Relaxed surfaces of ZrY4N5 (C2/m)

Miller indices refer to the conventional cell with roughly a = 11.3 Å, b = 3.4 Å, c = 8.3 Å, beta = 119.5°. A slab's termination, or an adsorbate's site, needn't be the most stable one. Unless it was free, the lattice is the bulk crystal's, which may come from another functional.

A (31-2) slab with N added as an adsorbate (16 N, 12 Y and 3 Zr atoms), relaxed in RPBE with the first 20 atoms held:
31
Lattice="-0.0057 7.6834 0 -7.6885 0 0 0 0 20.3286" pbc="T T F"
N -5.512 0.729 6.527
Y -3.014 1.538 6.52
Y -6.172 3.021 6.519
N -3.844 3.84 6.487
Y -1.527 4.649 6.536
N -6.964 5.5 6.52
Y -4.664 6.154 6.501
N -2.172 6.963 6.512
N -0.737 2.212 6.619
Zr -7.693 7.679 6.719
N -0.011 0.056 8.878
Y -5.362 0.766 8.944
N -2.989 1.556 8.914
Zr -0.766 2.298 8.914
N -6.23 3.039 8.915
Y -3.858 3.829 8.885
Y -6.902 5.362 8.915
N -4.613 6.139 8.914
Y -2.323 6.917 8.913
N -1.52 4.539 8.951
N -0.782 2.331 10.957
Zr -1.545 4.611 11.182
N -5.36 0.76 11.329
N -3.738 3.864 11.281
N -7.036 5.353 11.289
Y -4.569 6.12 11.317
N -2.241 6.726 11.296
Y -3.048 1.598 11.376
Y -6.217 3.056 11.381
Y -7.688 7.619 11.368
N -0.825 2.467 12.328

A (31-2) slab with N added as an adsorbate (16 N, 12 Y and 3 Zr atoms), relaxed in RPBE with the first 20 atoms held:
31
Lattice="-0.0057 7.6834 0 -7.6885 0 0 0 0 20.3286" pbc="T T F"
N -5.512 0.729 6.527
Y -3.014 1.538 6.52
Y -6.172 3.021 6.519
N -3.844 3.84 6.487
Y -1.527 4.649 6.536
N -6.964 5.5 6.52
Y -4.664 6.154 6.501
N -2.172 6.963 6.512
N -0.737 2.212 6.619
Zr -7.693 7.679 6.719
N -0.011 0.056 8.878
Y -5.362 0.766 8.944
N -2.989 1.556 8.914
Zr -0.766 2.298 8.914
N -6.23 3.039 8.915
Y -3.858 3.829 8.885
Y -6.902 5.362 8.915
N -4.613 6.139 8.914
Y -2.323 6.917 8.913
N -1.52 4.539 8.951
N -5.363 0.756 11.082
Zr -1.537 4.607 11.112
N -0.809 2.373 11.175
N -3.696 3.884 11.296
N -7.066 5.297 11.302
N -2.246 6.773 11.302
Y -3.057 1.59 11.367
Y -6.214 3.027 11.387
Y -4.551 6.145 11.405
Y -7.678 7.615 11.382
N -5.451 0.757 12.459

A (101) slab (15 N, 12 Y and 3 Zr atoms), relaxed in RPBE:
30
Lattice="3.4309 0 0 0 17.2164 0 0 0 20.3646" pbc="T T F"
Y 1.715 1.721 7.724
N 0 3.462 7.724
N 0 17.169 7.73
Y 1.715 5.208 7.775
N 0 13.601 7.836
Y 1.715 15.44 7.774
N 0 6.951 7.892
Y 1.715 8.66 7.857
N 0 10.471 7.856
Zr 1.715 12.038 8.025
Y 0 3.495 10.102
N 1.715 5.28 10.149
Y 0 17.203 10.117
N 1.715 1.749 10.194
Zr 0 6.893 10.182
N 1.715 8.506 10.215
N 1.715 12.037 10.171
Y 0 13.8 10.247
N 1.715 15.501 10.182
Y 0 10.291 10.262
Zr 1.715 1.748 12.339
N 0 0.186 12.529
N 0 3.315 12.508
Y 1.715 5.127 12.507
N 0 6.836 12.472
Y 1.715 8.578 12.59
N 0 10.325 12.641
Y 1.715 12.066 12.64
N 0 13.834 12.635
Y 1.715 15.563 12.591

A (101) slab with N added as an adsorbate (31 N, 24 Y and 6 Zr atoms), relaxed in RPBE with the first 38 atoms held:
61
Lattice="6.8619 0 0 0 17.2164 0 0 0 20.3646" pbc="T T F"
Y 1.715 1.721 6.474
Y 5.146 1.721 6.474
N 0 3.462 6.474
N 3.431 3.462 6.474
Y 1.715 5.208 6.525
Y 5.146 5.208 6.525
Y 1.715 15.44 6.524
Y 5.146 15.44 6.524
N 0 17.169 6.48
N 3.431 17.169 6.48
N 0 6.951 6.642
N 3.431 6.951 6.642
Y 1.715 8.66 6.607
Y 5.146 8.66 6.607
N 0 10.471 6.606
N 3.431 10.471 6.606
N 0 13.601 6.586
N 3.431 13.601 6.586
Zr 1.715 12.038 6.775
Zr 5.146 12.038 6.775
Y 0 3.495 8.852
Y 3.431 3.495 8.852
N 1.715 5.28 8.899
N 5.146 5.28 8.899
Zr 0 6.893 8.932
Zr 3.431 6.893 8.932
N 1.715 12.037 8.921
N 5.146 12.037 8.921
N 1.715 15.501 8.932
N 5.146 15.501 8.932
Y 0 17.203 8.867
Y 3.431 17.203 8.867
N 1.715 8.506 8.965
N 5.146 8.506 8.965
Y 0 10.291 9.012
Y 3.431 10.291 9.012
Y 0 13.8 8.997
Y 3.431 13.8 8.997
N 1.717 1.753 8.948
N 5.145 1.753 8.948
N 0 6.851 10.979
Zr 1.715 1.745 11.091
Zr 5.147 1.745 11.091
N 0 3.33 11.232
N 3.431 6.835 11.151
N 0 0.203 11.287
N 3.431 0.2 11.286
N 3.431 3.349 11.263
Y 1.701 5.136 11.334
Y 5.16 5.136 11.334
Y 1.715 15.563 11.335
Y 5.146 15.563 11.335
Y 1.704 8.571 11.412
Y 5.158 8.571 11.412
N 0 10.308 11.361
N 3.431 10.284 11.396
Y 1.716 12.074 11.393
Y 5.146 12.074 11.393
N 0 13.813 11.395
N 3.431 13.816 11.392
N 0 6.793 12.368

A (101) slab with N added as an adsorbate (31 N, 24 Y and 6 Zr atoms), relaxed in RPBE with the first 38 atoms held:
61
Lattice="6.8619 0 0 0 17.2164 0 0 0 20.3646" pbc="T T F"
Y 1.715 1.721 6.474
Y 5.146 1.721 6.474
N 0 3.462 6.474
N 3.431 3.462 6.474
Y 1.715 5.208 6.525
Y 5.146 5.208 6.525
Y 1.715 15.44 6.524
Y 5.146 15.44 6.524
N 0 17.169 6.48
N 3.431 17.169 6.48
N 0 6.951 6.642
N 3.431 6.951 6.642
Y 1.715 8.66 6.607
Y 5.146 8.66 6.607
N 0 10.471 6.606
N 3.431 10.471 6.606
N 0 13.601 6.586
N 3.431 13.601 6.586
Zr 1.715 12.038 6.775
Zr 5.146 12.038 6.775
Y 0 3.495 8.852
Y 3.431 3.495 8.852
N 1.715 5.28 8.899
N 5.146 5.28 8.899
Zr 0 6.893 8.932
Zr 3.431 6.893 8.932
N 1.715 12.037 8.921
N 5.146 12.037 8.921
N 1.715 15.501 8.932
N 5.146 15.501 8.932
Y 0 17.203 8.867
Y 3.431 17.203 8.867
N 1.715 8.506 8.965
N 5.146 8.506 8.965
Y 0 10.291 9.012
Y 3.431 10.291 9.012
Y 0 13.8 8.997
Y 3.431 13.8 8.997
N 1.7 1.758 8.92
N 5.16 1.76 8.924
N 3.43 0.113 11.017
Zr 1.715 1.737 11.17
Zr 5.136 1.749 11.168
N 3.437 3.342 11.219
N 0.001 6.831 11.231
N 3.431 6.826 11.23
N 0 0.193 11.262
N 0 3.289 11.259
Y 1.72 5.138 11.258
Y 5.144 5.14 11.258
Y 1.715 8.575 11.33
Y 5.147 8.576 11.33
N 0 10.345 11.398
N 3.431 10.344 11.4
Y 1.716 12.051 11.394
Y 5.144 12.051 11.394
N 3.431 13.848 11.378
N 6.861 13.868 11.386
Y 1.72 15.557 11.4
Y 5.148 15.552 11.398
N 3.411 0.441 12.361
